Relaxed surfaces of BaTiS3 (Pnma)

Miller indices refer to the conventional cell with roughly a = 5.9 Å, b = 6.8 Å, c = 11.8 Å. A slab's termination, or an adsorbate's site, needn't be the most stable one. Unless it was free, the lattice is the bulk crystal's, which may come from another functional.

A (001) slab (4 Ba, 12 S and 4 Ti atoms), relaxed in r2SCAN:
20
Lattice="5.917 0 0 0 6.8025 0 0 0 25.4729" pbc="T T F"
S 1.828 1.701 7.876
Ba 1.77 5.102 8.276
S 4.858 3.423 8.752
S 4.858 6.781 8.752
Ti 3.569 1.701 9.519
Ti 0.59 1.701 9.926
S 1.904 0.045 10.842
S 1.904 3.356 10.842
S 4.803 1.701 11.629
Ba 4.602 5.102 11.693
Ba 1.315 1.701 13.78
S 1.114 5.102 13.843
S 4.013 3.447 14.631
S 4.013 6.757 14.631
Ti 5.327 5.102 15.547
Ti 2.348 5.102 15.953
S 1.059 0.022 16.721
S 1.059 3.379 16.721
Ba 4.147 1.701 17.197
S 4.089 5.102 17.597

A (011) slab (8 Ba, 24 S and 8 Ti atoms), relaxed in r2SCAN:
40
Lattice="5.917 0 0 0 13.564 0 0 0 25.6722" pbc="T T F"
S 4.62 1.743 7.964
S 4.256 8.525 7.964
Ba 4.436 5.133 8.344
Ba 4.439 11.914 8.344
S 1.75 0.002 8.848
S 1.208 6.784 8.848
S 1.761 3.443 8.883
S 1.198 10.225 8.883
Ti 0.428 1.701 9.585
Ti 2.53 8.483 9.585
Ti 3.363 1.77 10.05
Ti 5.512 8.552 10.05
S 4.731 0.094 10.902
S 4.727 3.409 10.918
S 4.144 6.876 10.902
S 4.148 10.191 10.918
S 1.686 1.71 11.738
S 1.273 8.492 11.738
Ba 1.522 5.115 11.838
Ba 1.436 11.897 11.838
Ba 4.481 1.75 13.834
Ba 4.395 8.532 13.834
S 4.644 5.154 13.934
S 4.231 11.936 13.934
S 1.769 3.455 14.754
S 1.773 6.77 14.771
S 1.19 10.237 14.754
S 1.186 13.552 14.771
Ti 0.405 5.094 15.622
Ti 2.554 11.876 15.622
Ti 3.387 5.164 16.087
Ti 5.489 11.946 16.087
S 4.167 0.081 16.824
S 4.719 3.422 16.79
S 4.709 6.862 16.824
S 4.156 10.204 16.79
Ba 1.478 1.732 17.328
Ba 1.481 8.514 17.328
S 1.661 5.122 17.708
S 1.297 11.904 17.708

A (010) slab (8 Ba, 24 S and 8 Ti atoms), relaxed in r2SCAN with the first 16 atoms held:
40
Lattice="5.917 0 0 0 11.7348 0 0 0 29.3548" pbc="T T F"
S 4.046 1.031 12.977
Ti 2.366 2.825 12.977
Ti 5.325 3.042 12.977
S 1.088 4.836 12.977
Ba 4.535 6.909 12.977
Ba 1.577 10.694 12.977
S 1.069 1.926 14.652
S 4.028 3.941 14.652
S 1.889 7.793 14.703
S 4.848 9.809 14.703
Ba 4.34 1.041 16.378
Ba 1.382 4.826 16.378
S 4.829 6.898 16.378
Ti 0.592 8.692 16.378
Ti 3.551 8.91 16.378
S 1.871 10.704 16.378
S 1.475 7.781 8.026
S 4.434 9.821 8.026
Ti 3.16 8.601 9.515
Ti 0.201 9.001 9.515
S 4.451 6.745 9.624
S 1.492 10.857 9.624
Ba 4.359 0.605 9.91
Ba 1.401 5.262 9.91
S 1.094 2.032 11.215
S 4.052 3.836 11.215
S 1.438 7.958 11.339
S 4.397 9.644 11.339
S 1.52 2.091 18.016
S 4.479 3.776 18.016
S 1.865 7.899 18.14
S 4.823 9.703 18.14
Ba 4.516 6.473 19.445
Ba 1.558 11.129 19.445
S 4.425 0.878 19.731
S 1.466 4.99 19.731
Ti 5.716 2.734 19.839
Ti 2.757 3.133 19.839
S 1.483 1.914 21.328
S 4.442 3.953 21.328

A (021) slab (16 Ba, 48 S and 16 Ti atoms), relaxed in r2SCAN with the first 40 atoms held:
80
Lattice="5.917 0 0 0 24.4356 0 0 0 31.0134" pbc="T T F"
Ba 1.577 0.42 12.53
S 1.871 12.648 12.527
S 4.028 5.672 12.752
S 4.028 17.904 12.8
Ti 3.551 10.925 13.026
Ti 0.592 10.716 13.087
S 1.069 3.737 13.313
S 1.069 15.968 13.361
S 4.829 8.993 13.586
Ba 4.535 21.221 13.583
Ba 1.382 7.003 14.163
S 1.088 19.23 14.16
S 4.848 0.051 14.434
S 4.848 12.255 14.385
Ti 2.366 17.298 14.72
Ti 5.325 17.507 14.66
S 1.889 10.319 14.946
S 1.889 22.551 14.995
Ba 4.34 3.367 15.217
S 4.046 15.575 15.22
S 1.871 1.377 15.794
Ba 1.577 13.585 15.797
S 4.028 18.837 16.019
S 4.028 6.633 16.067
Ti 3.551 24.089 16.293
Ti 0.592 23.881 16.354
S 1.069 4.698 16.628
S 1.069 16.901 16.58
Ba 4.535 9.95 16.85
S 4.829 22.158 16.853
S 1.088 7.959 17.427
Ba 1.382 20.167 17.43
S 4.848 0.984 17.652
S 4.848 13.215 17.7
Ti 5.325 6.236 17.927
Ti 2.366 6.027 17.987
S 1.889 23.484 18.213
S 1.889 11.28 18.261
S 4.046 4.304 18.487
Ba 4.34 16.532 18.484
S 4.429 22.715 8.006
S 1.461 20.73 8.569
Ba 4.318 1.274 9.142
S 1.5 24.107 9.267
S 4.025 4.717 9.511
Ti 0.186 22.321 9.669
Ti 3.149 21.951 9.76
S 1.066 2.868 10.073
S 4.427 20.166 10.377
Ba 4.414 7.925 10.685
S 1.079 6.154 10.967
Ba 1.405 18.872 11.062
S 4.816 11.316 11.164
S 4.392 23.425 11.241
Ti 5.333 4.31 11.319
Ti 2.343 4.221 11.438
S 1.856 9.367 11.739
S 1.417 21.8 11.716
S 4.035 2.452 12.037
Ba 4.441 14.435 12.329
Ba 1.476 2.517 18.685
S 1.882 14.5 18.976
S 4.061 7.585 19.274
S 4.5 19.588 19.298
Ti 3.574 12.732 19.576
Ti 0.584 12.642 19.694
S 1.101 5.637 19.849
S 1.525 17.963 19.773
S 4.838 10.798 20.047
Ba 4.512 22.516 19.952
Ba 1.503 9.028 20.328
S 1.49 21.222 20.636
S 4.851 14.084 20.94
Ti 5.731 19.067 21.344
Ti 2.768 19.437 21.254
S 1.892 12.235 21.502
S 4.416 17.28 21.746
Ba 1.599 15.678 21.872
S 4.456 20.658 22.445
S 1.488 18.673 23.008
